Relaxed point defects in C2B9N9 (Cm)

Each is one defect in a periodic cell, named by the atoms that it adds and removes. Nearby atoms may have rearranged, and its site needn't be the most stable one. Unless it was free, the lattice is the bulk crystal's, which may come from another functional.

One interstitial C atom (B81C19N81, charge -1, atomic moments summing to 0.5 μB), loosely relaxed in r2SCAN+rVV10:
181
Lattice="-7.5737 0 4.3074 4.9195 0 8.3872 2.4597 18.7349 4.1936" pbc="T T T"
N -0.292 2.465 1.51
C -0.429 1.21 2.229
B -0.449 3.724 2.22
B -0.43 6.225 2.213
C -1.39 1.244 3.411
N -4.22 -0.001 3.627
N -4.244 2.504 3.62
N -0.751 3.755 3.615
N -0.72 6.237 3.623
N -0.701 8.734 3.624
C 0.156 1.183 3.707
C -0.832 0.063 4.182
B 1.861 1.258 4.151
B 2.357 3.739 4.246
B -4.391 1.25 4.33
B -0.944 2.456 4.271
B -4.303 3.746 4.339
B -0.888 4.978 4.322
B 2.478 6.245 4.277
B -0.861 7.48 4.328
B 2.5 8.747 4.281
B -0.847 9.983 4.327
B 2.497 11.246 4.279
B -0.856 12.487 4.322
B 2.475 13.738 4.275
B 2.446 16.226 4.251
B -4.217 6.248 4.353
C 2.157 18.702 5.61
C -1.168 0.013 5.655
N -4.695 1.251 5.734
N 1.918 1.252 5.656
N -1.211 2.453 5.736
N 2.056 3.75 5.665
N -1.196 4.969 5.735
N 2.174 6.248 5.688
N -1.159 7.477 5.739
N 2.206 8.749 5.693
N -1.139 9.98 5.74
N 2.205 11.25 5.692
N -1.145 12.482 5.736
N 2.184 13.752 5.687
N -1.184 14.984 5.727
N 2.155 16.251 5.666
N -4.568 3.755 5.753
N -4.501 6.254 5.766
N -4.481 8.754 5.768
C 2.012 17.484 6.32
B 1.851 0.015 6.36
C -1.352 1.221 6.381
B 1.872 2.484 6.361
B -1.362 3.706 6.437
B 1.979 4.988 6.38
B -1.33 6.216 6.438
B 2.042 7.494 6.393
B -1.297 8.726 6.442
B 2.056 9.998 6.396
B -1.289 11.232 6.442
B 2.046 12.501 6.394
B -1.309 13.737 6.435
B 2.019 15.004 6.392
B -1.371 16.241 6.425
B -4.815 -0.001 6.456
B -4.809 2.502 6.453
B -4.677 4.997 6.466
B -4.637 7.499 6.472
B -4.631 10.002 6.471
B -4.645 12.507 6.467
C 1.732 17.516 7.688
N 1.619 0 7.791
C -1.663 1.21 7.758
N -5.165 2.518 7.831
N 1.643 2.5 7.794
N -1.671 3.741 7.848
N 1.706 4.998 7.8
N 1.749 7.498 7.806
N 1.763 9.998 7.808
N 1.753 12.495 7.806
N -1.597 13.732 7.849
N 1.726 14.986 7.8
N -1.658 16.232 7.838
N -4.963 5.004 7.878
N -1.626 6.232 7.852
N -4.926 7.502 7.885
N -1.59 8.73 7.855
N -4.921 9.999 7.884
N -1.579 11.231 7.855
N -4.935 12.493 7.88
N -4.966 14.977 7.872
C -1.805 -0.002 8.447
B 4.798 17.502 8.439
B 1.458 1.248 8.49
B -1.84 2.491 8.532
B 4.881 2.487 8.481
B 1.529 3.742 8.501
B 4.903 4.986 8.48
B 1.583 6.243 8.507
B 4.939 7.482 8.482
B 1.609 8.746 8.511
B 4.958 9.982 8.483
B 1.61 11.247 8.511
B 4.955 12.486 8.48
B 1.59 13.744 8.509
B -1.77 14.988 8.549
B 4.919 14.992 8.47
B 1.572 16.243 8.483
B -1.856 17.49 8.536
B -1.804 4.982 8.552
B -1.757 7.478 8.557
B -1.732 9.98 8.558
B -1.734 12.484 8.556
N 1.136 1.25 9.896
N 1.232 3.749 9.914
N 4.626 4.976 9.891
N 1.295 6.25 9.921
N 4.65 7.48 9.895
N 1.318 8.752 9.923
N 4.666 9.982 9.895
N 1.317 11.255 9.922
N 4.66 12.484 9.892
N 1.296 13.765 9.919
N 4.613 14.986 9.881
N 1.275 16.282 9.904
N -2.133 17.481 9.946
N 4.473 17.485 9.853
N -2.135 2.45 9.954
N -2.098 4.964 9.966
N -2.048 7.475 9.97
N -2.023 9.979 9.971
N -2.024 12.481 9.968
N -2.053 14.981 9.962
B 1.002 0.002 10.607
C -2.271 1.212 10.608
B 1.017 2.495 10.609
B 1.114 4.995 10.621
B 1.16 7.498 10.626
B 4.51 8.73 10.599
B 1.17 10.002 10.626
B 4.515 11.234 10.597
B 1.158 12.51 10.624
B 4.49 13.74 10.589
B 1.131 15.025 10.623
B 4.405 16.248 10.57
C 1.131 17.537 10.554
B -2.27 3.71 10.676
B -2.22 6.22 10.671
B -2.183 8.726 10.674
B -2.171 11.231 10.674
B -2.185 13.736 10.669
B -2.238 16.241 10.66
C 0.822 17.528 11.942
C -2.546 1.205 11.99
N 0.815 5.003 12.03
N 0.87 7.502 12.038
N 0.879 10.001 12.038
N 4.222 11.234 12.009
N 0.866 12.498 12.035
N 4.196 13.734 12.002
N 0.835 14.988 12.031
N 4.127 16.235 11.988
N -2.703 18.725 12.029
N -2.552 3.74 12.085
N -2.505 6.234 12.083
N -2.472 8.732 12.087
N -2.463 11.232 12.086
N -2.477 13.733 12.082
N -2.529 16.233 12.071
C 7.355 18.727 12.58
B 0.728 8.749 12.743
B 0.725 11.249 12.741
B 0.701 13.746 12.736
B 4.019 14.992 12.699
B 0.668 16.244 12.712
B 3.946 17.493 12.688
N 0.409 13.762 14.148
N 0.371 16.279 14.137
N 3.65 17.484 14.101
C 0.352 18.729 14.069
N 0.434 11.255 14.153
C 0.216 17.514 14.797
B 0.241 15.015 14.853
C -0.066 17.515 16.181

One interstitial C atom (B81C19N81, charge -3, atomic moments summing to 0.5 μB), loosely relaxed in r2SCAN+rVV10:
181
Lattice="-7.5737 0 4.3074 4.9195 0 8.3872 2.4597 18.7349 4.1936" pbc="T T T"
N -0.263 2.453 1.502
C -0.424 1.21 2.144
B -0.395 3.725 2.225
B -0.385 6.245 2.228
C -0.713 1.209 3.528
N -4.169 -0.001 3.619
N -4.087 2.495 3.63
N -0.689 3.745 3.633
N -0.681 6.24 3.642
N -0.794 8.74 3.626
B 2.41 1.242 4.25
B 2.367 16.224 4.243
B -4.286 1.245 4.325
B -0.855 2.494 4.31
B 2.497 3.745 4.26
B -4.196 3.751 4.336
B -0.826 5.003 4.341
B -4.17 6.264 4.337
B -0.856 7.511 4.345
B 2.467 8.746 4.27
B -0.985 10.008 4.324
B 2.342 11.229 4.265
B 2.313 13.717 4.261
C 2.16 18.727 5.606
N -4.579 1.247 5.737
N 2.115 1.243 5.661
N -1.151 2.454 5.733
N -4.49 3.744 5.75
N 2.218 3.734 5.675
N 2.272 6.229 5.683
N 2.227 8.729 5.686
N -4.541 8.751 5.74
N 2.084 11.235 5.678
N -1.318 12.496 5.711
N 2.035 13.749 5.675
N -1.308 14.99 5.697
N 2.079 16.272 5.668
N -1.107 4.972 5.756
N -4.475 6.246 5.753
N -1.089 7.488 5.77
N -1.152 9.995 5.761
C 1.979 17.507 6.328
C -1.309 1.211 6.376
B -4.68 2.496 6.447
B 2.019 2.488 6.374
B 2.111 4.989 6.387
B -4.645 7.51 6.45
B 2.15 7.488 6.397
B -4.751 9.997 6.446
B 2.089 9.983 6.426
B -1.444 11.243 6.448
B 1.899 12.472 6.408
B -1.479 13.73 6.406
B 1.911 14.992 6.386
B -1.45 16.231 6.399
B -1.419 18.729 6.401
B -1.278 3.726 6.458
B -4.622 5.004 6.453
B -1.226 6.247 6.47
B -1.194 8.759 6.51
C 1.696 17.515 7.714
C -1.598 1.21 7.759
N 1.725 2.486 7.785
N 1.835 4.975 7.802
N 1.945 7.458 7.817
N 1.971 9.957 7.832
N -1.822 11.256 7.807
N 1.616 12.474 7.805
N -1.817 13.749 7.807
N 1.646 14.975 7.797
N -1.744 16.24 7.811
N -4.972 2.493 7.859
N -1.565 3.748 7.867
N -4.904 4.99 7.868
N -1.497 6.245 7.885
N -4.922 7.492 7.868
N -1.345 8.754 7.927
N -5.054 9.988 7.857
N -5.122 12.486 7.851
N -5.098 14.976 7.861
B 4.84 17.48 8.444
C 1.577 18.729 8.409
B 1.521 1.238 8.482
B -1.735 2.496 8.542
B 4.957 2.494 8.467
B 1.631 3.738 8.498
B 1.741 6.234 8.52
B 4.948 7.501 8.499
B 1.833 8.719 8.536
B 4.726 9.986 8.475
B -1.968 12.471 8.505
B 4.728 12.48 8.46
B 1.539 13.699 8.502
B -1.913 14.981 8.515
B 4.85 14.976 8.452
B 1.519 16.22 8.48
B -1.879 17.484 8.515
B -1.677 5.01 8.578
B -5.041 6.249 8.574
B -1.587 7.533 8.597
B 1.446 11.172 8.634
B -1.321 10.108 8.729
C 0.101 10.594 9.298
N 4.373 12.503 9.837
C 1.281 18.727 9.839
N 1.222 1.244 9.893
N 1.337 3.736 9.911
N 4.696 4.971 9.911
N 1.439 6.228 9.929
N 4.665 7.482 9.913
N 1.571 8.712 9.947
N 4.357 9.972 9.85
N -2.243 12.485 9.934
N 1.348 13.751 9.942
N -2.172 14.987 9.934
N 4.575 14.988 9.867
N 1.228 16.271 9.906
N -2.164 17.485 9.929
N 4.546 17.482 9.856
N -2.027 2.454 9.966
N -1.963 4.972 9.992
N -1.943 7.49 10.006
N -2.242 9.977 9.969
N 2.133 11.306 10.132
B 1.078 10.086 10.475
B 3.744 11.236 10.458
B 4.335 13.716 10.55
C -2.19 1.211 10.608
B 1.129 2.492 10.605
B 1.225 4.998 10.619
B 1.306 7.515 10.625
B 4.368 8.759 10.582
B -2.334 13.717 10.64
B 1.104 14.988 10.625
B -2.302 16.229 10.637
B 4.405 16.226 10.563
C 1.106 17.505 10.56
B -2.291 18.731 10.634
B 4.402 18.727 10.559
B -2.147 3.727 10.69
B -2.105 6.252 10.696
B -2.244 8.763 10.681
B -2.406 11.212 10.651
B 1.436 12.488 10.688
C 0.814 17.515 11.945
C -2.479 1.209 11.992
N 0.91 4.994 12.029
N 0.9 7.495 12.025
N 0.774 10.001 11.991
N 3.92 11.233 11.982
N 0.878 12.49 12.032
N 4.02 13.735 11.968
N 0.781 14.979 12.029
N 4.087 16.233 11.971
N -2.579 18.732 12.046
N 4.102 18.728 11.968
N -2.442 3.744 12.099
N -2.423 6.236 12.108
N -2.552 8.733 12.097
N -2.719 11.238 12.059
N -2.598 13.738 12.058
N -2.574 16.237 12.052
C 0.692 18.729 12.64
B 0.682 8.772 12.696
B 0.644 11.22 12.709
B 3.858 12.464 12.678
B 0.622 13.716 12.722
B 3.909 14.972 12.671
B 0.626 16.223 12.71
B 3.93 17.478 12.67
B -2.58 5.002 12.805
N 0.289 11.246 14.119
N 0.262 13.753 14.124
N 0.313 16.272 14.132
N 3.625 17.484 14.08
C 0.393 18.727 14.069
B 0.106 12.483 14.827
B 0.122 14.994 14.84
C 0.207 17.508 14.79
C -0.085 17.516 16.174
C -0.197 18.73 16.871

One interstitial N atom (B81C18N82, charge +1), loosely relaxed in r2SCAN+rVV10:
181
Lattice="-7.5737 0 4.3074 4.9195 0 8.3872 2.4597 18.7349 4.1936" pbc="T T T"
N -0.391 2.413 1.448
C -0.53 1.142 1.964
B -0.476 3.704 2.233
B -0.414 6.224 2.228
C -1.133 1.076 3.276
N -2.036 1.999 3.466
N -4.299 -0.001 3.61
N -4.489 2.502 3.577
N -0.701 8.743 3.638
N -0.598 3.786 3.68
N -0.625 6.257 3.654
B 2.47 16.221 4.224
B 2.39 1.248 4.269
B -4.514 1.251 4.3
B -4.46 3.744 4.309
B 2.444 3.746 4.277
B -4.264 6.241 4.346
B 2.497 6.244 4.286
B 2.496 8.742 4.283
B -0.858 9.992 4.34
B 2.478 11.238 4.276
B -0.865 12.487 4.332
B 2.464 13.727 4.267
B -1.224 2.717 4.399
B -0.721 5.035 4.38
B -0.814 7.504 4.353
C 2.177 18.689 5.509
C -1.196 0.015 5.614
N -4.711 1.247 5.731
N 2.094 1.248 5.679
N -4.659 3.745 5.739
N 2.173 3.745 5.693
N 2.211 6.244 5.699
N 2.203 8.745 5.695
N 2.186 11.248 5.687
N -1.156 12.487 5.744
N 2.179 13.755 5.681
N -1.181 14.987 5.736
N 2.176 16.271 5.67
N -1.114 2.484 5.8
N -1.036 4.994 5.789
N -4.535 6.243 5.763
N -1.111 7.492 5.764
N -4.495 8.744 5.768
N -1.15 9.99 5.752
C 2.029 17.48 6.292
B 1.943 0 6.386
C -1.332 1.235 6.372
B -4.8 2.495 6.446
B 1.968 2.497 6.388
B 2.039 4.995 6.402
B 2.055 7.495 6.401
B 2.043 9.994 6.395
B 2.032 12.493 6.39
B -1.316 13.736 6.444
B 2.033 14.987 6.398
B -1.386 16.237 6.427
B -4.788 0.001 6.452
B -1.215 3.756 6.512
B -4.71 4.994 6.462
B -1.244 6.249 6.478
B -4.649 7.494 6.473
B -1.291 8.742 6.462
B -4.646 9.993 6.471
B -1.305 11.238 6.453
B -4.662 12.494 6.461
C -1.628 1.212 7.743
C 1.785 17.51 7.708
N 1.619 -0.002 7.789
N 1.642 2.496 7.792
N 1.728 4.993 7.81
N 1.754 7.493 7.812
N 1.748 9.993 7.805
N 1.739 12.49 7.8
N 1.751 14.979 7.8
N -1.676 16.237 7.84
N -5.043 -0.001 7.871
N -5.027 2.496 7.87
N -1.572 3.76 7.889
N -4.953 4.994 7.883
N -1.579 6.246 7.879
N -4.924 7.493 7.888
N -1.597 8.74 7.871
N -4.936 9.993 7.883
N -1.599 11.238 7.865
N -4.955 12.49 7.874
N -1.608 13.738 7.856
N -4.966 14.976 7.863
B 4.845 2.482 8.412
C 1.555 18.706 8.396
B 1.423 1.247 8.485
B -1.783 2.502 8.53
B 1.51 3.744 8.504
B 4.857 4.98 8.478
B 1.583 6.243 8.514
B 4.902 7.482 8.49
B 1.598 8.742 8.512
B 4.927 9.982 8.491
B 1.592 11.237 8.508
B 4.937 12.482 8.488
B 1.589 13.727 8.505
B 4.923 14.985 8.48
B 1.616 16.224 8.487
B -1.897 17.49 8.526
B 4.871 17.487 8.469
B -1.751 5.008 8.583
B -1.753 7.494 8.577
B -1.753 9.989 8.572
B -1.752 12.487 8.564
B -1.782 14.988 8.553
N 1.036 1.244 9.871
N -2.132 2.45 9.931
N 1.157 3.744 9.901
N 4.596 4.945 9.904
N 1.266 6.243 9.92
N 4.631 7.472 9.906
N 1.302 8.744 9.923
N 4.64 9.98 9.903
N 1.3 11.248 9.919
N 4.647 12.483 9.9
N 1.293 13.757 9.911
N 4.636 14.985 9.893
N 1.287 16.284 9.898
N -2.162 17.485 9.946
N 4.577 17.484 9.88
N -2.098 4.972 9.976
N -2.068 7.479 9.984
N -2.052 9.983 9.982
N -2.045 12.485 9.976
N -2.067 14.987 9.967
C 1.133 17.513 10.539
B 0.918 0 10.586
C -2.262 1.21 10.557
B 0.912 2.494 10.591
B 1.046 4.992 10.609
B 1.136 7.494 10.626
B 4.496 8.731 10.611
B 1.152 9.994 10.625
B 4.496 11.232 10.606
B 1.145 12.496 10.62
B 4.494 13.733 10.6
B 1.133 15.002 10.616
B 4.458 16.236 10.591
B -2.277 3.719 10.662
B -2.243 6.229 10.683
B -2.213 8.732 10.686
B -2.198 11.234 10.682
B -2.199 13.734 10.677
B -2.244 16.238 10.664
C -2.549 1.195 11.937
C 0.837 17.516 11.92
N 0.725 4.991 12.016
N 0.846 7.491 12.038
N 0.862 9.992 12.037
N 4.206 11.238 12.018
N 0.851 12.49 12.03
N 4.202 13.737 12.012
N 0.834 14.979 12.017
N 4.157 16.236 12.001
N -2.589 3.737 12.064
N -2.548 6.227 12.093
N -2.51 8.73 12.096
N -2.491 11.233 12.093
N -2.488 13.734 12.089
N -2.526 16.235 12.078
C 0.673 18.724 12.61
B 0.711 8.741 12.743
B 0.708 11.238 12.738
B 0.692 13.73 12.728
B 4.029 14.986 12.71
B 0.68 16.226 12.689
B 3.943 17.487 12.691
C 0.371 18.724 14.029
N 0.416 11.247 14.15
N 0.4 13.753 14.138
N 0.384 16.266 14.111
N 3.623 17.484 14.098
C 0.244 17.492 14.746
B 0.242 14.997 14.84
C -0.023 17.492 16.13
C -0.178 18.699 16.794

One interstitial N atom (B81C18N82, charge -3), loosely relaxed in r2SCAN+rVV10:
181
Lattice="-7.5737 0 4.3074 4.9195 0 8.3872 2.4597 18.7349 4.1936" pbc="T T T"
N -0.122 2.405 1.503
C -0.216 1.183 2.138
B -3.529 0.063 2.317
B -0.616 3.629 2.348
N -1.898 3.247 3.087
C -0.51 1.196 3.527
N -0.829 6.192 3.585
N -0.86 8.705 3.584
N -3.923 0.019 3.716
N -4.147 2.512 3.69
N 0.093 3.773 3.802
B -0.939 2.589 4.117
B 1.669 3.746 4.142
C -0.697 0.006 4.203
B 2.24 6.234 4.228
B 2.316 1.274 4.274
B -0.775 4.899 4.3
B -1.015 7.427 4.277
B 2.37 8.743 4.252
B -0.966 9.953 4.295
B 2.446 11.246 4.256
B -0.879 12.475 4.317
B -4.224 1.286 4.385
B -4.399 3.742 4.351
C -1.068 0.001 5.628
N 1.928 6.256 5.646
C 2.394 18.7 5.616
N 2.073 1.26 5.707
N -1.273 2.443 5.661
N -4.775 3.758 5.745
N 1.844 3.752 5.667
N -1.283 4.934 5.682
N -4.687 6.262 5.741
N -1.32 7.454 5.692
N -4.608 8.76 5.741
N 2.057 8.755 5.662
N -1.259 9.965 5.71
N 2.149 11.253 5.668
N -1.171 12.476 5.732
N 2.235 13.751 5.678
N 2.329 16.254 5.684
N -4.589 1.254 5.789
N -1.095 14.99 5.758
C -1.307 1.233 6.326
C 2.219 17.501 6.342
B 2.034 0.03 6.437
B 1.897 2.525 6.405
B -1.442 3.679 6.39
B -4.928 5 6.449
B 1.781 4.983 6.361
B -1.485 6.176 6.373
B -4.795 7.496 6.444
B 1.848 7.489 6.356
B -1.447 8.698 6.399
B -4.72 10.001 6.447
B 1.949 9.998 6.366
B -1.363 11.218 6.421
B 2.039 12.503 6.377
B -1.278 13.739 6.445
B 2.127 15.009 6.393
B -4.675 0.019 6.5
B -4.889 2.502 6.474
B -4.648 12.508 6.452
B -1.204 16.265 6.473
C -1.582 1.206 7.732
C 1.909 17.51 7.717
N -5.274 2.49 7.845
N 1.781 2.52 7.849
N -1.747 3.722 7.805
N -5.293 5.021 7.824
N 1.556 5.015 7.789
N -1.805 6.208 7.792
N 1.561 7.509 7.772
N -1.747 8.712 7.814
N 1.648 10.004 7.777
N -1.656 11.221 7.836
N 1.743 12.497 7.789
N 1.826 14.982 7.799
N -4.967 0.004 7.912
N 1.841 0.021 7.87
N -5.081 7.51 7.857
N -5.01 10.002 7.86
N -4.939 12.494 7.865
N -1.568 13.729 7.86
N -4.857 14.976 7.873
N -1.502 16.24 7.886
B 4.769 7.449 8.439
B -1.815 2.478 8.509
B 1.505 3.762 8.541
B 4.768 4.942 8.477
B -1.932 4.957 8.508
B 1.397 6.247 8.484
B -1.932 7.447 8.506
B 1.453 8.747 8.476
B -1.851 9.961 8.525
B 4.842 9.961 8.454
B 1.546 11.249 8.484
B -1.759 12.477 8.549
B 4.927 12.476 8.474
B 1.633 13.748 8.496
B 4.976 14.993 8.495
B 1.704 16.247 8.488
B 4.946 17.506 8.505
C -4.918 18.712 8.491
B 1.771 1.288 8.619
B -5.047 13.741 8.574
B -1.686 14.995 8.572
B -4.959 16.23 8.572
B -1.66 17.516 8.589
N 4.479 7.453 9.849
N -2.087 2.43 9.938
N 1.208 3.785 9.921
N -2.213 4.945 9.924
N 4.442 4.924 9.865
N 1.076 6.275 9.89
N -2.22 7.455 9.925
N 1.16 8.766 9.889
N -2.144 9.966 9.94
N 4.549 9.963 9.868
N 1.254 11.261 9.897
N 4.634 12.472 9.889
N 1.337 13.764 9.907
N 4.687 14.981 9.911
N 1.398 16.28 9.909
N 4.66 17.493 9.922
N -2.051 12.473 9.964
N -1.985 14.982 9.986
N -2.007 17.489 9.995
N 1.695 1.293 10.051
B 4.334 6.169 10.549
C -2.132 1.199 10.599
B 0.976 4.998 10.6
B -2.374 6.188 10.635
B 0.969 7.506 10.595
B -2.334 8.703 10.634
B 4.361 8.695 10.56
B 1.061 10.007 10.597
B 4.442 11.215 10.58
B 1.147 12.513 10.605
B 4.516 13.732 10.602
B 1.219 15.027 10.617
B 4.543 16.252 10.621
C 1.256 17.538 10.554
B -2.294 3.691 10.657
B -2.246 11.218 10.655
B -2.166 13.734 10.676
B -2.143 16.251 10.693
B 1.705 2.665 10.863
C 0.968 17.517 11.944
C -2.372 1.19 11.994
N 0.635 5.013 12.012
N -2.671 6.205 12.047
N 0.691 7.511 12.01
N -2.627 8.715 12.047
N 0.775 10.008 12.011
N 4.147 11.217 11.993
N 0.857 12.499 12.018
N 4.226 13.73 12.017
N 0.926 14.984 12.025
N 4.274 16.24 12.038
N -2.569 3.717 12.06
N -2.538 11.221 12.069
N -2.462 13.728 12.091
N -2.443 16.236 12.107
C 0.797 18.732 12.624
B 0.518 6.239 12.713
B 0.591 8.749 12.713
B 0.67 11.251 12.719
B 0.745 13.748 12.725
B 4.109 14.996 12.73
B 0.805 16.245 12.714
B -2.575 2.469 12.785
B 4.162 17.514 12.758
N 0.384 11.257 14.133
N 0.456 13.759 14.137
N 0.52 16.269 14.138
C 0.516 18.723 14.063
N 3.904 17.507 14.175
C 0.398 17.513 14.796
B 0.345 15.016 14.852
C 0.143 17.501 16.182

One interstitial N atom (B81C18N82, charge -2, atomic moments summing to 0.7 μB), loosely relaxed in r2SCAN+rVV10:
181
Lattice="-7.5737 0 4.3074 4.9195 0 8.3872 2.4597 18.7349 4.1936" pbc="T T T"
N -0.094 2.401 1.495
C -0.209 1.178 2.13
B -0.562 6.175 2.18
B -3.584 0.041 2.303
B -0.577 3.621 2.317
N -1.887 3.031 2.991
C -0.53 1.194 3.51
N -0.743 6.213 3.619
N -0.853 8.717 3.594
N -3.954 0.012 3.706
N -4.169 2.506 3.681
N 0.044 3.792 3.805
B 1.691 3.745 4.141
C -0.735 0.007 4.198
B -0.929 2.589 4.154
B 2.248 6.237 4.226
B 2.306 1.268 4.267
B -4.4 3.738 4.349
B -0.979 7.457 4.3
B 2.375 8.747 4.25
B -0.967 9.967 4.304
B 2.445 11.248 4.256
B -0.879 12.478 4.324
B -4.244 1.273 4.382
B -0.625 4.986 4.379
C -1.103 0.007 5.621
N 1.939 6.255 5.645
C 2.403 18.699 5.612
N 2.059 1.256 5.698
N -1.271 2.457 5.659
N 1.839 3.749 5.661
N -4.776 3.756 5.742
N -1.184 4.958 5.714
N -4.67 6.258 5.739
N -1.29 7.465 5.709
N -4.599 8.758 5.741
N 2.059 8.755 5.659
N -1.259 9.971 5.718
N 2.147 11.254 5.667
N -1.171 12.477 5.738
N 2.233 13.756 5.677
N 2.322 16.259 5.68
N -4.597 1.251 5.785
N -1.099 14.986 5.759
C -1.324 1.235 6.32
C 2.214 17.5 6.339
B 2.02 0.021 6.426
B 1.885 2.519 6.395
B -1.392 3.694 6.405
B -4.922 5.001 6.446
B 1.792 4.984 6.357
B -1.442 6.202 6.403
B -4.784 7.498 6.444
B 1.857 7.493 6.354
B -1.441 8.713 6.414
B -4.717 10.003 6.445
B 1.948 10 6.365
B -1.365 11.223 6.43
B 2.037 12.505 6.376
B 2.123 15.01 6.393
B -4.68 0.011 6.498
B -4.897 2.498 6.467
B -4.647 12.51 6.451
B -1.28 13.736 6.45
B -1.221 16.255 6.47
C -1.591 1.213 7.723
C 1.894 17.515 7.713
N -5.292 2.488 7.837
N 1.765 2.517 7.839
N -1.72 3.733 7.809
N -5.299 5.018 7.819
N 1.575 5.013 7.787
N -1.793 6.218 7.806
N 1.568 7.51 7.77
N -1.749 8.719 7.825
N 1.647 10.006 7.776
N -1.657 11.223 7.844
N 1.741 12.499 7.787
N 1.823 14.985 7.798
N -4.971 0.004 7.909
N 1.809 0.014 7.855
N -5.072 7.508 7.855
N -5.01 10.003 7.857
N -4.939 12.495 7.863
N -1.568 13.73 7.865
N -4.856 14.979 7.873
N -1.511 16.237 7.884
C -1.674 0.003 8.425
B 4.76 7.451 8.449
B -1.812 2.484 8.506
B 1.515 3.762 8.531
B 4.745 4.942 8.479
B -1.918 4.967 8.516
B 1.412 6.251 8.481
B -1.933 7.459 8.52
B 1.455 8.752 8.475
B -1.856 9.968 8.536
B 4.837 9.962 8.46
B 1.544 11.252 8.485
B 4.926 12.475 8.48
B 1.63 13.747 8.497
B 4.98 14.989 8.497
B 1.693 16.245 8.485
B 4.948 17.5 8.502
C -4.91 18.715 8.485
B 1.729 1.275 8.591
B -1.76 12.479 8.556
B -5.048 13.741 8.573
B -1.688 14.991 8.576
B -4.96 16.233 8.566
B -1.674 17.506 8.586
N -2.085 2.439 9.934
N 1.229 3.783 9.921
N -2.213 4.949 9.928
N 4.408 4.92 9.878
N 1.093 6.27 9.887
N -2.228 7.456 9.936
N 4.483 7.451 9.864
N 1.162 8.764 9.888
N -2.151 9.967 9.949
N 4.548 9.964 9.874
N 1.253 11.262 9.897
N 4.633 12.473 9.894
N 1.335 13.768 9.908
N 4.69 14.981 9.912
N 1.382 16.284 9.903
N 4.656 17.49 9.917
N 1.612 1.272 10.02
N -2.053 12.473 9.97
N -1.984 14.98 9.99
N -2.008 17.486 9.993
C 1.234 17.535 10.546
C -2.132 1.206 10.591
B 0.992 5.001 10.599
B -2.382 6.193 10.644
B 0.981 7.506 10.593
B -2.343 8.707 10.644
B 4.366 8.703 10.569
B 1.061 10.008 10.597
B 4.441 11.218 10.585
B 1.147 12.514 10.606
B 4.518 13.732 10.605
B 1.212 15.027 10.617
B 4.54 16.247 10.62
B -2.299 3.697 10.657
B -2.251 11.219 10.662
B -2.166 13.731 10.682
B -2.142 16.245 10.694
B 1.612 2.599 10.814
C 0.955 17.525 11.936
C -2.362 1.192 11.987
N 0.693 5.005 12.02
N 0.711 7.508 12.01
N 0.776 10.006 12.011
N 4.146 11.222 11.998
N 0.857 12.501 12.018
N 4.228 13.729 12.019
N 0.925 14.989 12.025
N 4.266 16.237 12.036
N -2.577 3.72 12.062
N -2.684 6.202 12.058
N -2.636 8.712 12.056
N -2.542 11.219 12.076
N -2.461 13.727 12.096
N -2.439 16.234 12.108
B 0.55 6.242 12.716
B 0.599 8.75 12.713
B 0.67 11.253 12.718
B 0.746 13.75 12.725
B 4.105 14.991 12.731
B 0.8 16.248 12.71
B 4.136 17.505 12.748
B -2.562 2.47 12.775
N 0.384 11.258 14.131
N 0.459 13.762 14.138
N 0.518 16.274 14.134
C 0.51 18.729 14.059
N 3.87 17.498 14.164
C 0.395 17.515 14.788
B 0.346 15.017 14.851
C 0.142 17.507 16.177
